Relaxed structures: Ca(111) on Ti2N(101) (anti-rutile structure)

The metal film is strained to fit the substrate, and the learned potential PET-MAD placed it. DFT then relaxed the substrate's upper half and the film's two nearest planes, with the rest of the film rigid.

The interface (36 Ca, 32 N and 64 Ti atoms), relaxed in r2SCAN+rVV10:
132
Lattice="-5.7764 9.8499 0 -5.7764 -9.8499 0 0 0 32.2185" pbc="T T F"
Ti -4.244 -6.443 5.503
Ti -7.138 -5.875 5.5
Ti -10.02 -1.518 5.503
Ti -4.244 -1.518 5.503
Ti -1.361 -0.95 5.5
Ti -7.138 -0.95 5.5
Ti -4.244 3.407 5.503
Ti -7.138 3.975 5.5
N -5.99 -7.443 5.941
N -3.103 -4.868 5.941
N -5.99 -2.518 5.941
N -8.88 0.056 5.941
N -3.103 0.056 5.941
N -5.99 2.407 5.941
N -3.103 4.981 5.941
N -5.99 7.332 5.941
Ti -4.846 -4.019 6.745
Ti -7.734 -3.369 6.743
Ti -10.623 0.906 6.745
Ti -4.846 0.906 6.745
Ti -7.734 1.555 6.743
Ti -1.957 1.555 6.743
Ti -4.846 5.831 6.745
Ti -7.734 6.48 6.743
Ti -5.91 -6.412 7.863
Ti -5.91 -1.487 7.863
Ti -8.798 -0.977 7.863
Ti -3.022 -0.977 7.863
Ti -5.91 3.438 7.863
Ti -8.798 3.948 7.863
Ti -3.022 3.948 7.863
Ti -5.91 8.363 7.863
N -4.722 -4.918 8.602
N -7.61 -2.47 8.602
N -1.834 -2.47 8.602
N -10.498 0.007 8.602
N -4.722 0.007 8.602
N -7.61 2.455 8.602
N -1.834 2.455 8.602
N -4.722 4.932 8.602
Ti -6.374 -3.924 9.362
Ti -9.263 -3.463 9.362
Ti -3.486 -3.463 9.362
Ti -6.374 1.001 9.362
Ti -0.598 1.001 9.362
Ti -9.263 1.461 9.362
Ti -3.486 1.462 9.362
Ti -6.374 5.926 9.362
Ti -7.529 -6.403 10.426
Ti -4.644 -5.901 10.424
Ti -7.539 -1.474 10.42
Ti -1.759 -1.489 10.424
Ti -10.424 -0.985 10.419
Ti -4.644 -0.991 10.433
Ti -7.538 3.455 10.426
Ti -4.651 3.937 10.422
N -6.302 -4.913 11.173
N -9.2 -2.463 11.163
N -3.41 -2.464 11.196
N -6.308 -0.017 11.175
N -0.522 -0.01 11.162
N -9.188 2.484 11.178
N -3.417 2.47 11.162
N -6.305 4.918 11.184
Ti -5.116 -8.329 11.898
Ti -7.99 -3.941 11.918
Ti -7.999 0.969 11.919
Ti -2.231 0.951 11.883
Ti -5.115 1.483 11.905
Ti -5.101 6.407 11.919
Ti -5.098 -3.429 11.958
Ti -7.989 5.886 11.955
Ti -6.207 -5.801 13.026
Ti -9.117 -1.537 12.994
Ti -6.236 -0.963 13.03
Ti -9.08 3.411 13.047
Ti -3.321 3.391 13.002
Ti -6.182 3.982 13.037
Ti -6.171 8.93 13.004
Ti -3.293 -1.567 13.072
N -5.08 -7.266 13.825
N -7.96 -4.967 13.812
N -8.007 -0.067 13.832
N -2.107 -0.076 13.812
N -5.038 7.429 13.832
N -5.046 -2.414 13.868
N -5.032 2.499 13.855
N -7.89 4.863 13.879
Ti -3.814 0.946 14.235
Ti -9.676 1.025 14.236
Ti -1.032 1.568 14.195
Ti -6.689 1.387 14.305
Ti -3.813 -3.955 14.413
Ti -6.716 -3.467 14.371
Ti -3.829 5.918 14.373
Ti -6.715 6.416 14.377
Ca -5.065 -1.131 16.134
Ca -7.286 3.668 16.102
Ca -8.624 -0.92 16.204
Ca -1.325 -0.57 16.231
Ca -5.061 -6.721 16.347
Ca -3.538 3.016 16.401
Ca -7.093 -3.913 17.518
Ca -5.128 6.311 17.492
Ca -3.148 -3.528 17.615
Ca -10.872 0.259 19.701
Ca -7.018 0.306 19.742
Ca -3.198 0.249 19.78
Ca -8.987 3.622 20.17
Ca -5.129 3.652 20.171
Ca -7.065 -6.312 20.256
Ca -8.95 -2.878 20.503
Ca -5.166 -2.901 20.518
Ca -7.032 6.974 20.56
Ca -5.131 -5.158 23.488
Ca -7.056 -1.875 23.488
Ca -3.205 -1.875 23.488
Ca -8.982 1.408 23.488
Ca -5.131 1.408 23.488
Ca -1.28 1.408 23.488
Ca -7.056 4.692 23.488
Ca -3.205 4.692 23.488
Ca -5.131 7.975 23.488
Ca -5.131 -7.347 26.691
Ca -7.056 -4.064 26.691
Ca -3.205 -4.064 26.691
Ca -8.981 -0.78 26.691
Ca -5.131 -0.78 26.691
Ca -1.28 -0.78 26.691
Ca -7.056 2.503 26.691
Ca -3.205 2.503 26.691
Ca -5.131 5.786 26.691

The strained film alone (36 Ca atoms), relaxed in r2SCAN+rVV10:
36
Lattice="-5.7764 9.8499 0 -5.7764 -9.8499 0 0 0 32.2185" pbc="T T F"
Ca -9.012 -0.621 17.046
Ca -7.035 2.598 17.017
Ca -5.148 -7.215 17.087
Ca -7.063 -3.913 17.084
Ca -3.2 -3.948 17.117
Ca -5.135 -0.635 17.052
Ca -1.275 -0.639 17.082
Ca -3.182 2.62 17.089
Ca -5.128 5.919 17.07
Ca -5.129 -2.9 20.248
Ca -7.057 0.371 20.22
Ca -3.208 0.37 20.234
Ca -8.974 3.65 20.244
Ca -5.134 3.657 20.233
Ca -7.057 -6.181 20.25
Ca -8.988 -2.904 20.252
Ca -10.915 0.377 20.272
Ca -7.052 6.939 20.266
Ca -5.131 -5.158 23.488
Ca -7.056 -1.875 23.488
Ca -3.205 -1.875 23.488
Ca -8.982 1.408 23.488
Ca -5.131 1.408 23.488
Ca -1.28 1.408 23.488
Ca -7.056 4.692 23.488
Ca -3.205 4.692 23.488
Ca -5.131 7.975 23.488
Ca -5.131 -7.347 26.691
Ca -7.056 -4.064 26.691
Ca -3.205 -4.064 26.691
Ca -8.981 -0.78 26.691
Ca -5.131 -0.78 26.691
Ca -1.28 -0.78 26.691
Ca -7.056 2.503 26.691
Ca -3.205 2.503 26.691
Ca -5.131 5.786 26.691

The substrate's slab alone (32 N and 64 Ti atoms), relaxed in r2SCAN+rVV10:
96
Lattice="-5.7764 9.8499 0 -5.7764 -9.8499 0 0 0 32.2185" pbc="T T F"
Ti -4.244 -6.443 5.503
Ti -7.138 -5.875 5.5
Ti -10.02 -1.518 5.503
Ti -4.244 -1.518 5.503
Ti -1.361 -0.95 5.5
Ti -7.138 -0.95 5.5
Ti -4.244 3.407 5.503
Ti -7.138 3.975 5.5
N -5.99 -7.443 5.941
N -3.103 -4.868 5.941
N -5.99 -2.518 5.941
N -8.88 0.056 5.941
N -3.103 0.056 5.941
N -5.99 2.407 5.941
N -3.103 4.981 5.941
N -5.99 7.332 5.941
Ti -4.846 -4.019 6.745
Ti -7.734 -3.369 6.743
Ti -10.623 0.906 6.745
Ti -4.846 0.906 6.745
Ti -7.734 1.555 6.743
Ti -1.957 1.555 6.743
Ti -4.846 5.831 6.745
Ti -7.734 6.48 6.743
Ti -5.91 -6.412 7.863
Ti -5.91 -1.487 7.863
Ti -8.798 -0.977 7.863
Ti -3.022 -0.977 7.863
Ti -5.91 3.438 7.863
Ti -8.798 3.948 7.863
Ti -3.022 3.948 7.863
Ti -5.91 8.363 7.863
N -4.722 -4.918 8.602
N -7.61 -2.47 8.602
N -1.834 -2.47 8.602
N -10.498 0.007 8.602
N -4.722 0.007 8.602
N -7.61 2.455 8.602
N -1.834 2.455 8.602
N -4.722 4.932 8.602
Ti -6.374 -3.924 9.362
Ti -9.263 -3.463 9.362
Ti -3.486 -3.463 9.362
Ti -6.374 1.001 9.362
Ti -0.598 1.001 9.362
Ti -9.263 1.461 9.362
Ti -3.486 1.462 9.362
Ti -6.374 5.926 9.362
Ti -7.529 -6.407 10.425
Ti -4.641 -5.908 10.425
Ti -7.529 -1.482 10.425
Ti -1.753 -1.482 10.425
Ti -10.418 -0.983 10.425
Ti -4.641 -0.983 10.425
Ti -7.529 3.443 10.425
Ti -4.641 3.942 10.425
N -6.311 -4.931 11.172
N -9.198 -2.458 11.173
N -3.422 -2.458 11.173
N -6.311 -0.006 11.172
N -0.534 -0.006 11.172
N -9.199 2.467 11.173
N -3.422 2.467 11.173
N -6.311 4.919 11.172
Ti -5.138 -8.346 11.903
Ti -8.026 -3.968 11.902
Ti -5.138 -3.421 11.903
Ti -8.026 0.957 11.902
Ti -2.249 0.957 11.902
Ti -5.138 1.504 11.903
Ti -8.026 5.882 11.902
Ti -5.138 6.429 11.903
Ti -6.176 -5.816 13.037
Ti -9.064 -1.573 13.038
Ti -3.288 -1.573 13.038
Ti -6.176 -0.891 13.037
Ti -9.064 3.352 13.038
Ti -3.288 3.352 13.038
Ti -6.176 4.034 13.037
Ti -6.176 8.958 13.037
N -5.045 -7.329 13.835
N -7.933 -4.986 13.835
N -5.045 -2.404 13.835
N -7.933 -0.061 13.835
N -2.157 -0.061 13.835
N -5.045 2.521 13.835
N -7.933 4.864 13.835
N -5.045 7.446 13.835
Ti -3.92 -3.995 14.257
Ti -6.811 -3.393 14.256
Ti -9.696 0.93 14.257
Ti -3.92 0.93 14.257
Ti -6.811 1.532 14.256
Ti -1.034 1.532 14.256
Ti -3.92 5.855 14.257
Ti -6.811 6.457 14.256

The strained film alone (36 Ca atoms), relaxed in r2SCAN+rVV10:
36
Lattice="-5.7764 9.8499 0 -5.7764 -9.8499 0 0 0 32.2185" pbc="T T F"
Ca -5.149 -7.157 16.491
Ca -7.075 -3.874 16.491
Ca -3.224 -3.874 16.491
Ca -9 -0.59 16.491
Ca -5.149 -0.59 16.491
Ca -1.298 -0.59 16.491
Ca -7.075 2.693 16.491
Ca -3.224 2.693 16.491
Ca -5.149 5.976 16.491
Ca -7.069 -6.103 19.661
Ca -8.995 -2.82 19.661
Ca -5.144 -2.82 19.661
Ca -10.92 0.464 19.661
Ca -7.069 0.464 19.661
Ca -3.218 0.464 19.661
Ca -8.995 3.747 19.661
Ca -5.144 3.747 19.661
Ca -7.069 7.03 19.661
Ca -5.147 -5.019 22.901
Ca -7.072 -1.735 22.901
Ca -3.221 -1.735 22.901
Ca -8.998 1.548 22.901
Ca -5.147 1.548 22.901
Ca -1.296 1.548 22.901
Ca -7.072 4.831 22.901
Ca -3.221 4.831 22.901
Ca -5.147 8.114 22.901
Ca -5.147 -7.207 26.104
Ca -7.072 -3.924 26.104
Ca -3.221 -3.924 26.104
Ca -8.998 -0.641 26.104
Ca -5.147 -0.641 26.104
Ca -1.296 -0.641 26.104
Ca -7.072 2.642 26.104
Ca -3.221 2.642 26.104
Ca -5.147 5.926 26.104
